Relaxed structures: Pnma LaYO3(001) on F-43m HoNiSb(110)

1 cell of LaYO3(001) on 2 of HoNiSb(110), with [100] along [001]; the film is strained by +4.5% and +3.3% in the plane and −3.3% along its normal. The learned potential PET-MAD placed the film on the substrate, for up to three pairs of terminations. DFT then relaxed up to 6 Å on each side of the interface, with the rest of the substrate held and the rest of the film rigid, and the same atoms of each slab alone.

The strained slab of Pnma LaYO3(001) alone (14 La, 42 O and 14 Y atoms), relaxed in r2SCAN+rVV10:
70
Lattice="0 6.2729 0 -8.8712 0 0 0 0 32" pbc="T T F"
O -8.313 0.423 6.797
O -4.382 0.42 6.791
La -1.913 1.126 7.384
La -6.346 1.497 7.389
O -1.911 5.074 7.379
Y -8.565 4.673 7.622
Y -4.128 4.67 7.616
O -6.347 4.032 7.887
O -3.443 2.614 8.529
O -0.39 2.619 8.532
O -8.849 5.459 9.546
O -3.842 5.457 9.538
O -6.35 0.938 9.568
La -1.911 4.076 10.146
Y -8.57 1.315 10.31
Y -4.127 1.31 10.308
La -6.344 4.807 10.5
O -1.916 1.632 10.981
O -7.878 3.135 11.446
O -4.814 3.122 11.453
O -4.813 0.035 12.041
O -7.915 0.078 12.072
O -1.91 4.828 12.423
La -6.352 1.648 13.015
Y -8.563 4.452 13.162
Y -4.129 4.452 13.158
La -1.908 0.981 13.304
O -6.352 4.078 13.896
O -3.458 2.588 14.273
O -0.353 2.557 14.251
O -3.45 5.73 14.879
O -0.347 5.692 14.908
O -6.352 0.943 15.26
La -1.906 4.117 15.852
Y -8.566 1.314 15.996
Y -4.13 1.315 15.997
La -6.352 4.785 16.14
O -1.911 1.691 16.734
O -7.912 3.213 17.087
O -4.805 3.176 17.111
O -4.813 0.035 17.715
O -7.915 0.078 17.747
O -1.91 4.828 18.098
La -6.352 1.648 18.69
Y -8.563 4.452 18.836
Y -4.129 4.452 18.832
La -1.908 0.981 18.979
O -6.352 4.078 19.57
O -3.458 2.588 19.948
O -0.353 2.557 19.926
O -3.45 5.73 20.554
O -0.347 5.692 20.583
O -6.347 0.979 20.988
La -1.913 4.059 21.505
Y -8.552 1.289 21.691
Y -4.144 1.295 21.691
La -6.358 4.807 21.872
O -1.911 1.643 22.427
O -8.3 3.415 22.464
O -4.407 3.424 22.457
O -7.849 6.266 23.46
O -4.85 6.268 23.457
O -1.915 4.855 24.162
Y -8.571 4.179 24.397
Y -4.134 4.182 24.394
La -1.914 1.081 24.614
La -6.35 1.455 24.649
O -6.353 3.784 24.606
O -8.815 2.154 25.206
O -3.888 2.153 25.198
